Relaxed structures: P4/mmm TiAl(101) on R-3c LaAlO3(10-14)

6 cells of TiAl(101) on 2 of LaAlO3(10-14), with [010] along [1-210]; the film is strained by +2.1% and −4.7% in the plane and +0.9% along its normal. The learned potential PET-MAD placed the film on the substrate, for up to three pairs of terminations. DFT then relaxed up to 6 Å on each side of the interface, with the rest of the substrate held and the rest of the film rigid, and the same atoms of each slab alone.

The interface (58 Al, 28 La, 84 O and 30 Ti atoms), relaxed in r2SCAN+rVV10:
200
Lattice="5.3496 0 0 0 15.1165 0 0 0 43.2" pbc="T T F"
O 1.676 3.75 7.018
O 3.669 7.53 7.02
O 1.676 11.308 7.018
O 3.669 15.088 7.02
O 0.037 1.844 7.992
La 2.666 1.843 7.968
La 2.683 5.625 7.968
O 5.315 5.625 7.989
O 0.037 9.402 7.992
La 2.666 9.402 7.968
La 2.683 13.183 7.968
O 5.315 13.184 7.989
Al 0.211 3.741 8.109
Al 5.137 7.52 8.11
Al 0.211 11.3 8.109
Al 5.137 15.078 8.11
O 3.907 3.704 9.118
O 1.441 7.483 9.123
O 3.907 11.263 9.118
O 1.441 15.041 9.123
O 4.159 0.001 9.62
O 1.188 3.781 9.618
O 4.159 7.56 9.62
O 1.188 11.339 9.618
La 0.007 1.851 10.723
O 2.598 1.855 10.696
Al 2.676 3.744 10.701
O 2.753 5.633 10.696
La 5.341 5.63 10.723
Al 2.672 7.523 10.702
La 0.007 9.409 10.723
O 2.598 9.413 10.696
Al 2.676 11.302 10.701
O 2.753 13.191 10.696
La 5.341 13.188 10.723
Al 2.672 15.082 10.702
O 4.128 3.674 11.915
O 1.222 7.453 11.916
O 4.128 11.232 11.915
O 1.222 15.011 11.916
O 3.88 0.045 12.183
O 1.469 3.824 12.183
O 3.88 7.603 12.183
O 1.469 11.382 12.183
O 0.15 1.861 13.377
La 2.675 1.861 13.377
Al 0 3.75 13.377
La 2.675 5.64 13.377
O 5.199 5.64 13.377
Al 0 7.529 13.377
O 0.15 9.419 13.377
La 2.675 9.419 13.377
Al 0 11.309 13.377
La 2.675 13.198 13.377
O 5.199 13.198 13.377
Al 0 15.088 13.377
O 3.937 3.647 14.637
O 1.413 7.427 14.637
O 3.937 11.206 14.637
O 1.413 14.985 14.637
O 4.087 0.081 14.787
O 1.262 3.861 14.787
O 4.087 7.64 14.787
O 1.262 11.419 14.787
La 0 1.868 16.047
O 2.524 1.868 16.047
Al 2.675 3.758 16.047
La 0 5.647 16.047
O 2.825 5.647 16.047
Al 2.675 7.537 16.047
La 0 9.426 16.047
O 2.524 9.426 16.047
Al 2.675 11.316 16.047
La 0 13.205 16.047
O 2.825 13.205 16.047
Al 2.675 15.095 16.047
O 4.087 3.655 17.306
O 1.262 7.434 17.306
O 4.087 11.213 17.306
O 1.262 14.992 17.306
O 3.937 0.088 17.457
O 1.413 3.868 17.457
O 3.937 7.647 17.457
O 1.413 11.426 17.457
O 0.15 1.875 18.716
La 2.675 1.875 18.716
Al 0 3.765 18.716
La 2.675 5.654 18.716
O 5.199 5.654 18.716
Al 0 7.544 18.716
O 0.15 9.434 18.716
La 2.675 9.434 18.716
Al 0 11.323 18.716
La 2.675 13.213 18.716
O 5.199 13.213 18.716
Al 0 15.102 18.716
O 1.457 7.46 19.92
O 3.93 3.687 19.974
O 3.93 11.238 19.974
O 1.432 15.019 19.951
O 4.105 0.069 20.155
O 1.246 3.861 20.151
O 4.134 7.629 20.181
O 1.245 11.399 20.157
O 2.577 1.89 21.372
La 5.341 1.884 21.386
Al 2.672 3.777 21.389
O 2.774 5.674 21.374
La 5.346 5.663 21.375
Al 2.663 7.556 21.379
O 2.587 9.428 21.369
La 0.008 9.457 21.387
Al 2.676 11.32 21.401
O 2.767 13.207 21.384
La 5.338 13.224 21.394
Al 2.66 15.103 21.384
O 1.174 7.51 22.517
O 1.222 15.068 22.586
O 4.065 3.757 22.651
O 4.081 11.239 22.656
O 3.869 0.046 22.863
O 1.432 3.847 22.863
O 3.902 7.596 22.939
O 1.433 11.341 22.872
O 0.049 1.91 23.902
O 5.29 13.214 23.916
Al 0.011 0.009 24.022
La 2.63 1.869 24.047
Al 5.3 3.75 24.013
La 2.703 5.662 24.043
Al 0.091 7.543 24.037
Al 5.304 11.361 24.029
O 5.326 5.628 24.112
La 2.678 9.453 24.102
La 2.642 13.251 24.092
O 0.081 9.465 24.176
O 1.614 7.493 25.001
O 1.459 0.031 25.223
O 4.053 3.776 25.488
O 4.039 11.252 25.463
Ti 0.096 10.022 26.622
Ti 0.084 5.018 26.7
Al 4.138 2.371 26.829
Al 1.514 7.572 26.824
Al 4.154 7.524 26.89
Al 4.127 12.621 26.897
Ti 0.144 15.034 26.889
Ti 2.806 15.073 26.895
Al 1.428 2.566 27.035
Ti 2.844 4.912 27.04
Al 1.438 12.535 27.013
Ti 2.813 10.207 27.065
Ti 0.111 1.56 29.196
Ti 2.788 1.607 29.201
Al 1.459 4.091 29.234
Al 4.162 4.068 29.202
Ti 0.149 6.561 29.169
Ti 2.817 6.62 29.206
Al 1.453 9.098 29.174
Al 4.153 9.092 29.174
Ti 0.109 11.579 29.161
Al 1.455 14.149 29.206
Al 4.134 14.161 29.22
Ti 2.799 11.648 29.281
Al 1.464 0.599 31.527
Al 4.139 0.599 31.527
Ti 0.127 3.118 31.527
Ti 2.802 3.118 31.527
Al 1.464 5.638 31.527
Al 4.139 5.638 31.527
Ti 0.127 8.157 31.527
Ti 2.802 8.157 31.527
Al 1.464 10.676 31.527
Al 4.139 10.676 31.527
Ti 0.127 13.196 31.527
Ti 2.802 13.196 31.527
Ti 0.126 4.719 33.831
Ti 2.801 4.719 33.831
Ti 0.126 9.758 33.831
Ti 2.801 9.758 33.831
Ti 0.126 14.797 33.831
Ti 2.801 14.797 33.831
Al 1.465 2.198 33.86
Al 4.14 2.198 33.86
Al 1.465 7.237 33.86
Al 4.14 7.237 33.86
Al 1.465 12.276 33.86
Al 4.14 12.276 33.86
Ti 0.125 1.273 36.13
Ti 2.8 1.273 36.13
Ti 0.125 6.312 36.13
Ti 2.8 6.312 36.13
Ti 0.125 11.351 36.13
Ti 2.8 11.351 36.13
Al 1.463 3.774 36.251
Al 4.137 3.774 36.251
Al 1.463 8.813 36.251
Al 4.137 8.813 36.251
Al 1.463 13.852 36.251
Al 4.137 13.852 36.251

The strained slab of P4/mmm TiAl(101) alone (30 Al and 30 Ti atoms), relaxed in r2SCAN+rVV10:
60
Lattice="5.3496 0 0 0 15.1165 0 0 0 23.04" pbc="T T F"
Al 1.466 2.459 6.782
Al 4.141 2.459 6.782
Al 1.466 7.498 6.782
Al 4.141 7.498 6.782
Al 1.466 12.537 6.782
Al 4.141 12.537 6.782
Ti 0.129 4.97 6.941
Ti 2.804 4.97 6.941
Ti 0.129 10.009 6.941
Ti 2.804 10.009 6.941
Ti 0.129 15.047 6.941
Ti 2.804 15.047 6.941
Ti 0.129 1.514 9.213
Ti 2.803 1.514 9.213
Al 1.466 4.017 9.191
Al 4.141 4.017 9.191
Ti 0.129 6.553 9.213
Ti 2.804 6.552 9.213
Al 1.466 9.056 9.191
Al 4.141 9.056 9.191
Ti 0.129 11.592 9.213
Ti 2.804 11.591 9.213
Al 1.466 14.095 9.191
Al 4.141 14.095 9.191
Al 1.466 0.553 11.518
Al 4.141 0.553 11.518
Ti 0.129 3.073 11.518
Ti 2.804 3.073 11.518
Al 1.466 5.592 11.518
Al 4.141 5.592 11.518
Ti 0.129 8.111 11.518
Ti 2.804 8.111 11.518
Al 1.466 10.631 11.518
Al 4.141 10.631 11.518
Ti 0.129 13.15 11.518
Ti 2.804 13.15 11.518
Ti 0.128 4.674 13.821
Ti 2.803 4.674 13.821
Ti 0.128 9.713 13.821
Ti 2.803 9.713 13.821
Ti 0.128 14.751 13.821
Ti 2.803 14.751 13.821
Al 1.467 2.153 13.851
Al 4.142 2.153 13.851
Al 1.467 7.192 13.851
Al 4.142 7.192 13.851
Al 1.467 12.23 13.851
Al 4.142 12.23 13.851
Ti 0.127 1.227 16.12
Ti 2.802 1.227 16.12
Ti 0.127 6.266 16.12
Ti 2.802 6.266 16.12
Ti 0.127 11.305 16.12
Ti 2.802 11.305 16.12
Al 1.464 3.729 16.241
Al 4.139 3.729 16.241
Al 1.464 8.768 16.241
Al 4.139 8.768 16.241
Al 1.464 13.806 16.241
Al 4.139 13.806 16.241

The interface (58 Al, 28 La, 84 O and 30 Ti atoms), relaxed in r2SCAN+rVV10:
200
Lattice="5.3496 0 0 0 15.1165 0 0 0 43.2" pbc="T T F"
O 4.331 3.742 7.011
O 4.331 11.3 7.011
O 4.316 7.544 7.055
O 4.316 15.102 7.055
O 2.484 1.871 7.919
O 2.484 9.429 7.919
La 5.292 1.87 8.012
O 2.603 5.635 7.979
La 5.268 5.641 7.976
La 5.292 9.429 8.012
O 2.603 13.194 7.979
La 5.268 13.2 7.976
Al 2.841 3.738 8.102
Al 2.821 7.549 8.124
Al 2.841 11.296 8.102
Al 2.821 15.107 8.124
O 1.249 7.492 9.201
O 1.249 15.05 9.201
O 1.307 3.794 9.277
O 1.307 11.352 9.277
O 3.935 3.668 9.527
O 3.935 11.227 9.527
O 3.873 0.053 9.595
O 3.873 7.611 9.595
O 0.126 1.863 10.737
Al 5.344 3.751 10.718
La 2.647 5.626 10.715
O 5.26 5.645 10.698
Al 0.007 7.535 10.716
O 0.126 9.421 10.737
Al 5.344 11.309 10.718
La 2.647 13.185 10.715
O 5.26 13.204 10.698
Al 0.007 15.094 10.716
La 2.646 1.879 10.762
La 2.646 9.438 10.762
O 1.434 7.44 11.959
O 1.434 14.999 11.959
O 4.011 3.67 12.072
O 1.331 3.849 12.061
O 4.011 11.229 12.072
O 1.331 11.407 12.061
O 4.123 0.06 12.179
O 4.123 7.618 12.179
La 0 1.868 13.393
O 2.524 1.868 13.393
Al 2.675 3.758 13.393
La 0 5.647 13.393
O 2.825 5.647 13.393
Al 2.675 7.537 13.393
La 0 9.426 13.393
O 2.524 9.426 13.393
Al 2.675 11.316 13.393
La 0 13.205 13.393
O 2.825 13.205 13.393
Al 2.675 15.095 13.393
O 4.087 3.655 14.652
O 1.262 7.434 14.652
O 4.087 11.213 14.652
O 1.262 14.992 14.652
O 3.937 0.088 14.803
O 1.413 3.868 14.803
O 3.937 7.647 14.803
O 1.413 11.426 14.803
O 0.15 1.875 16.062
La 2.675 1.875 16.062
Al 0 3.765 16.062
La 2.675 5.654 16.062
O 5.199 5.654 16.062
Al 0 7.544 16.062
O 0.15 9.434 16.062
La 2.675 9.434 16.062
Al 0 11.323 16.062
La 2.675 13.213 16.062
O 5.199 13.213 16.062
Al 0 15.102 16.062
O 3.937 3.662 17.322
O 1.413 7.441 17.322
O 3.937 11.22 17.322
O 1.413 14.999 17.322
O 4.087 0.096 17.472
O 1.262 3.875 17.472
O 4.087 7.654 17.472
O 1.262 11.433 17.472
La 0 1.882 18.732
O 2.524 1.882 18.732
Al 2.675 3.772 18.732
La 0 5.662 18.732
O 2.825 5.662 18.732
Al 2.675 7.551 18.732
La 0 9.441 18.732
O 2.524 9.441 18.732
Al 2.675 11.33 18.732
La 0 13.22 18.732
O 2.825 13.22 18.732
Al 2.675 15.109 18.732
O 4.08 3.67 20
O 1.293 7.444 20.044
O 4.109 11.229 19.963
O 1.291 15.031 20.016
O 3.956 0.111 20.111
O 3.957 7.645 20.135
O 1.423 3.878 20.163
O 1.428 11.421 20.162
O 0.146 1.902 21.359
La 2.665 1.89 21.36
Al 5.346 3.791 21.401
O 5.218 5.649 21.393
La 2.676 5.684 21.445
Al 5.341 7.547 21.429
O 0.132 9.434 21.417
La 2.673 9.442 21.413
Al 5.339 11.332 21.394
La 2.665 13.227 21.403
O 5.228 13.24 21.357
Al 5.339 15.114 21.378
O 3.897 11.291 22.584
O 4.025 0.145 22.739
O 3.929 3.648 22.689
O 1.328 15.067 22.735
O 1.349 7.424 22.793
O 4.057 7.585 22.804
O 1.253 3.864 22.892
O 1.206 11.436 22.858
La 0.014 1.877 23.933
O 2.601 9.46 23.923
O 2.777 13.284 23.911
Al 2.692 11.362 24.026
Al 2.712 15.103 24.035
O 2.428 1.842 24.131
Al 2.708 3.751 24.114
O 2.819 5.632 24.118
La 5.346 5.678 24.131
Al 2.719 7.6 24.089
La 5.342 9.493 24.12
La 5.331 13.228 24.054
O 4.117 11.448 25.211
O 4.042 3.288 25.393
O 3.974 0.303 25.491
O 3.995 7.661 25.535
Ti 2.481 1.759 26.358
Ti 2.655 6.639 26.827
Ti 5.154 1.716 26.946
Al 1.285 4.21 26.897
Ti 5.327 11.631 26.891
Ti 2.677 11.685 26.885
Al 1.289 14.219 26.875
Al 3.996 4.256 26.974
Ti 5.326 6.767 27.034
Al 1.332 9.226 26.997
Al 3.947 14.253 26.971
Al 3.982 9.142 27.052
Al 1.304 0.725 29.127
Ti 2.66 3.21 29.139
Al 3.961 0.733 29.207
Ti 5.327 3.265 29.235
Al 1.322 5.738 29.214
Al 3.981 5.755 29.242
Ti 2.645 8.229 29.23
Al 1.312 10.793 29.223
Al 3.985 10.804 29.23
Ti 2.624 13.309 29.214
Ti 5.306 13.378 29.2
Ti 5.326 8.277 29.307
Al 1.306 2.286 31.542
Al 3.981 2.286 31.542
Ti 2.644 4.805 31.542
Ti 5.318 4.805 31.542
Al 1.306 7.325 31.542
Al 3.981 7.325 31.542
Ti 2.644 9.844 31.542
Ti 5.318 9.844 31.542
Al 1.306 12.364 31.542
Al 3.981 12.364 31.542
Ti 2.644 14.883 31.542
Ti 5.318 14.883 31.542
Ti 2.643 1.368 33.845
Ti 5.317 1.368 33.845
Ti 2.643 6.406 33.845
Ti 5.317 6.406 33.845
Ti 2.643 11.445 33.845
Ti 5.317 11.445 33.845
Al 1.307 3.886 33.874
Al 3.982 3.886 33.874
Al 1.307 8.925 33.874
Al 3.982 8.925 33.874
Al 1.307 13.963 33.874
Al 3.982 13.963 33.874
Ti 2.642 2.96 36.144
Ti 5.317 2.96 36.144
Ti 2.642 7.999 36.144
Ti 5.317 7.999 36.144
Ti 2.642 13.038 36.144
Ti 5.317 13.038 36.144
Al 1.304 0.423 36.265
Al 3.979 0.423 36.265
Al 1.304 5.461 36.265
Al 3.979 5.461 36.265
Al 1.304 10.5 36.265
Al 3.979 10.5 36.265

The interface (58 Al, 28 La, 84 O and 30 Ti atoms), relaxed in r2SCAN+rVV10:
200
Lattice="5.3496 0 0 0 15.1165 0 0 0 43.2" pbc="T T F"
O 3.652 3.746 7.009
O 1.693 7.523 7.006
O 3.652 11.305 7.009
O 1.693 15.081 7.006
O 0.055 1.879 7.969
La 2.665 1.887 7.973
La 2.684 5.663 7.973
O 5.296 5.656 7.971
O 0.055 9.438 7.969
La 2.665 9.445 7.973
La 2.684 13.222 7.973
O 5.296 13.215 7.971
Al 5.129 3.759 8.093
Al 0.22 7.539 8.093
Al 5.129 11.318 8.093
Al 0.22 15.097 8.093
O 3.93 0.034 9.151
O 1.417 3.813 9.156
O 3.93 7.592 9.151
O 1.417 11.371 9.156
O 4.14 3.696 9.583
O 1.208 7.476 9.582
O 4.14 11.254 9.583
O 1.208 15.035 9.582
La 0.002 1.863 10.721
O 2.571 1.865 10.699
Al 2.689 3.753 10.705
O 2.78 5.645 10.698
La 5.347 5.641 10.722
Al 2.66 7.532 10.704
La 0.002 9.421 10.721
O 2.571 9.423 10.699
Al 2.689 11.311 10.705
O 2.78 13.204 10.698
La 5.347 13.2 10.722
Al 2.66 15.09 10.704
O 4.055 0.058 11.995
O 1.296 3.838 11.997
O 4.055 7.617 11.995
O 1.296 11.396 11.997
O 3.959 3.661 12.105
O 1.392 7.439 12.106
O 3.959 11.219 12.105
O 1.392 14.997 12.106
O 0.15 1.861 13.38
La 2.675 1.861 13.38
Al 0 3.75 13.38
La 2.675 5.64 13.38
O 5.199 5.64 13.38
Al 0 7.529 13.38
O 0.15 9.419 13.38
La 2.675 9.419 13.38
Al 0 11.309 13.38
La 2.675 13.198 13.38
O 5.199 13.198 13.38
Al 0 15.088 13.38
O 3.937 3.647 14.64
O 1.413 7.427 14.64
O 3.937 11.206 14.64
O 1.413 14.985 14.64
O 4.087 0.081 14.79
O 1.262 3.861 14.79
O 4.087 7.64 14.79
O 1.262 11.419 14.79
La 0 1.868 16.049
O 2.524 1.868 16.049
Al 2.675 3.758 16.049
La 0 5.647 16.049
O 2.825 5.647 16.049
Al 2.675 7.537 16.049
La 0 9.426 16.049
O 2.524 9.426 16.049
Al 2.675 11.316 16.049
La 0 13.205 16.049
O 2.825 13.205 16.049
Al 2.675 15.095 16.049
O 4.087 3.655 17.309
O 1.262 7.434 17.309
O 4.087 11.213 17.309
O 1.262 14.992 17.309
O 3.937 0.088 17.459
O 1.413 3.868 17.459
O 3.937 7.647 17.459
O 1.413 11.426 17.459
O 0.15 1.875 18.719
La 2.675 1.875 18.719
Al 0 3.765 18.719
La 2.675 5.654 18.719
O 5.199 5.654 18.719
Al 0 7.544 18.719
O 0.15 9.434 18.719
La 2.675 9.434 18.719
Al 0 11.323 18.719
La 2.675 13.213 18.719
O 5.199 13.213 18.719
Al 0 15.102 18.719
O 3.982 3.663 20.041
O 1.352 7.455 20.049
O 4.002 11.242 20.044
O 1.356 15.002 20.041
O 4.049 0.083 20.086
O 1.295 3.855 20.104
O 4.029 7.637 20.058
O 1.315 11.432 20.064
O 2.554 1.862 21.378
La 5.337 1.891 21.421
Al 2.657 3.76 21.411
O 2.79 5.645 21.389
La 0.004 5.659 21.416
Al 2.704 7.537 21.385
La 0.013 9.426 21.379
O 2.568 9.447 21.361
Al 2.663 11.327 21.366
O 2.788 13.223 21.353
La 5.347 13.225 21.363
Al 2.686 15.115 21.382
O 4.005 0.017 22.72
O 4.069 7.635 22.652
O 1.333 11.428 22.668
O 3.981 3.671 22.79
O 1.346 3.788 22.765
O 1.418 7.486 22.794
O 3.984 11.316 22.796
O 1.338 15.023 22.804
O 5.25 5.662 23.932
O 0.122 9.479 23.894
La 2.664 13.199 23.947
Al 5.329 7.568 24.03
La 2.709 9.42 24.02
Al 0.093 11.301 24.009
O 0.012 1.846 24.053
La 2.64 1.858 24.104
Al 0.029 3.789 24.066
La 2.709 5.674 24.114
O 5.318 13.171 24.11
Al 5.264 15.092 24.081
O 3.924 7.74 25.248
O 1.388 11.558 25.415
O 3.889 14.77 25.351
O 1.314 3.804 25.475
Ti 0.004 13.124 26.331
Al 1.282 0.448 26.907
Ti 5.319 2.938 26.869
Ti 2.626 7.889 26.901
Ti 5.283 7.95 26.891
Al 1.328 10.383 26.863
Al 3.925 0.56 26.951
Ti 2.621 3.044 27.021
Al 1.262 5.516 26.996
Al 4.02 10.596 26.96
Ti 2.651 13.103 26.951
Al 3.962 5.408 27.087
Al 1.262 12.102 29.139
Ti 5.277 14.596 29.135
Al 1.271 1.997 29.215
Al 3.958 2.025 29.248
Ti 5.296 4.502 29.243
Al 1.286 7.076 29.242
Al 3.961 7.057 29.223
Ti 2.634 9.645 29.192
Ti 5.308 9.57 29.223
Al 3.962 12.121 29.186
Ti 2.614 14.641 29.235
Ti 2.604 4.544 29.309
Ti 2.616 1.071 31.544
Ti 5.291 1.071 31.544
Al 1.278 3.591 31.544
Al 3.953 3.591 31.544
Ti 2.616 6.11 31.544
Ti 5.291 6.11 31.544
Al 1.278 8.63 31.544
Al 3.953 8.63 31.544
Ti 2.616 11.149 31.544
Ti 5.291 11.149 31.544
Al 1.278 13.669 31.544
Al 3.953 13.669 31.544
Ti 2.615 2.673 33.847
Ti 5.29 2.673 33.847
Ti 2.615 7.711 33.847
Ti 5.29 7.711 33.847
Ti 2.615 12.75 33.847
Ti 5.29 12.75 33.847
Al 1.279 0.152 33.877
Al 3.954 0.152 33.877
Al 1.279 5.191 33.877
Al 3.954 5.191 33.877
Al 1.279 10.229 33.877
Al 3.954 10.229 33.877
Ti 2.614 4.265 36.147
Ti 5.289 4.265 36.147
Ti 2.614 9.304 36.147
Ti 5.289 9.304 36.147
Ti 2.614 14.343 36.147
Ti 5.289 14.343 36.147
Al 1.277 1.728 36.268
Al 3.951 1.728 36.268
Al 1.277 6.766 36.268
Al 3.951 6.766 36.268
Al 1.277 11.805 36.268
Al 3.951 11.805 36.268
